Relaxed surfaces of Ta3GaN (Cmcm)

Miller indices refer to the conventional cell with roughly a = 3.3 Å, b = 10.7 Å, c = 8.4 Å. A slab's termination, or an adsorbate's site, needn't be the most stable one. Unless it was free, the lattice is the bulk crystal's, which may come from another functional.

A (001) slab (2 Ga, 2 N and 6 Ta atoms), relaxed in RPBE with the first 5 atoms held:
10
Lattice="3.2829 0 0 1.6415 5.3608 0 0 0 21.6003" pbc="T T F"
Ta 1.641 1.338 6.375
N 1.641 5.296 6.45
Ta 3.283 3.888 6.976
Ta 3.283 0.476 8.708
Ga 1.641 2.601 8.708
Ta 3.283 3.916 10.376
N 3.283 0.045 10.763
Ta 1.641 1.518 11.266
Ta 1.641 4.739 12.692
Ga 3.283 2.644 13.188

A (001) slab (2 Ga, 2 N and 6 Ta atoms), relaxed in RPBE with the first 5 atoms held:
10
Lattice="3.2829 0 0 1.6415 5.3608 0 0 0 21.6003" pbc="T T F"
Ga 3.283 2.555 5.933
Ta 1.641 4.657 6.382
Ta 1.641 1.441 7.885
N 0 0 8.296
Ta 3.283 3.92 8.708
Ta 3.283 0.392 10.417
Ga 1.641 2.583 10.368
Ta 3.283 3.822 12.145
Ta 1.641 1.277 12.717
N 1.641 5.231 12.671

A (001) slab with H added as an adsorbate (4 Ga, 1 H, 4 N and 12 Ta atoms), relaxed in RPBE with the first 10 atoms held:
21
Lattice="1.6415 5.3608 0 -6.5659 0 0 0 0 21.6003" pbc="T T F"
Ga -3.283 2.555 5.933
Ga 0 2.555 5.933
Ta -4.924 4.657 6.382
Ta -1.641 4.657 6.382
Ta -4.924 1.441 7.885
Ta -1.641 1.441 7.885
N -3.283 0 8.296
N 0 0 8.296
Ta -3.283 3.92 8.708
Ta 0 3.92 8.708
Ta -3.287 0.423 10.404
Ta 0.005 0.424 10.402
Ga -4.922 2.587 10.365
Ga -1.643 2.583 10.362
Ta -3.28 3.864 12.106
Ta -0.004 3.887 12.076
N -4.906 5.259 12.649
Ta -4.921 1.308 12.73
Ta -1.649 1.295 12.722
N -1.655 5.281 12.653
H -0.006 2.389 13.434

A (001) slab with H added as an adsorbate (4 Ga, 1 H, 4 N and 12 Ta atoms), relaxed in RPBE with the first 10 atoms held:
21
Lattice="1.6415 5.3608 0 -6.5659 0 0 0 0 21.6003" pbc="T T F"
Ta -4.924 1.338 6.375
Ta -1.641 1.338 6.375
N -4.924 5.296 6.45
N -1.641 5.296 6.45
Ta -3.283 3.888 6.976
Ta 0 3.888 6.976
Ta -3.283 0.476 8.708
Ta 0 0.476 8.708
Ga -4.924 2.601 8.708
Ga -1.641 2.601 8.708
Ta -3.283 3.913 10.358
Ta 0.004 3.912 10.378
N -3.298 0.045 10.762
N 0.009 0.045 10.774
Ta -1.647 1.507 11.248
Ta -4.934 1.525 11.281
Ta -4.985 4.692 12.695
Ta -1.595 4.758 12.697
H -4.945 0.436 12.987
Ga -0.067 2.625 13.184
Ga -3.235 2.694 13.161

A (001) slab with H added as an adsorbate (4 Ga, 1 H, 4 N and 12 Ta atoms), relaxed in RPBE with the first 10 atoms held:
21
Lattice="1.6415 5.3608 0 -6.5659 0 0 0 0 21.6003" pbc="T T F"
Ta -4.924 1.338 6.375
Ta -1.641 1.338 6.375
N -4.924 5.296 6.45
N -1.641 5.296 6.45
Ta -3.283 3.888 6.976
Ta 0 3.888 6.976
Ta -3.283 0.476 8.708
Ta 0 0.476 8.708
Ga -4.924 2.601 8.708
Ga -1.641 2.601 8.708
Ta 0.007 3.91 10.348
Ta -3.287 3.948 10.397
N -3.293 0.047 10.794
N -0.011 0.02 10.801
Ta -4.933 1.501 11.198
Ta -1.668 1.522 11.24
Ta -1.467 4.587 12.682
Ta 1.469 4.857 12.82
Ga -3.377 2.707 13.17
Ga 0.068 2.361 13.368
H -0.148 0.635 14.346
